Relaxed structures: VPt7Ge2

In VPt7Ge2, every Pt atom was replaced by Ni, Cu or Pd. Each began in the structure of VPt7Ge2, and the atoms and the lattice relaxed within its symmetry.

VPd7Ge2 (I4/mmm), spin-polarized, relaxed in r2SCAN (VASP):
{"group": "I4/mmm", "cell": {"a": 3.975, "c": 19.893}, "sites": [["Ge", "4e", 0, 0, 0.3279], ["Pd", "2b", 0, 0, 0.5], ["Pd", "4d", 0, 0.5, 0.25], ["Pd", "8g", 0, 0.5, 0.0968], ["V", "2a", 0, 0, 0]]}

VCu7Ge2 (I4/mmm), held on the lattice of VPt7Ge2, spin-polarized, relaxed in PBEsol (VASP):
{"group": "I4/mmm", "cell": {"a": 3.896, "c": 20.67}, "sites": [["Cu", "2b", 0, 0, 0.5], ["Cu", "4d", 0, 0.5, 0.25], ["Cu", "8g", 0, 0.5, 0.0885], ["Ge", "4e", 0, 0, 0.3298], ["V", "2a", 0, 0, 0]]}
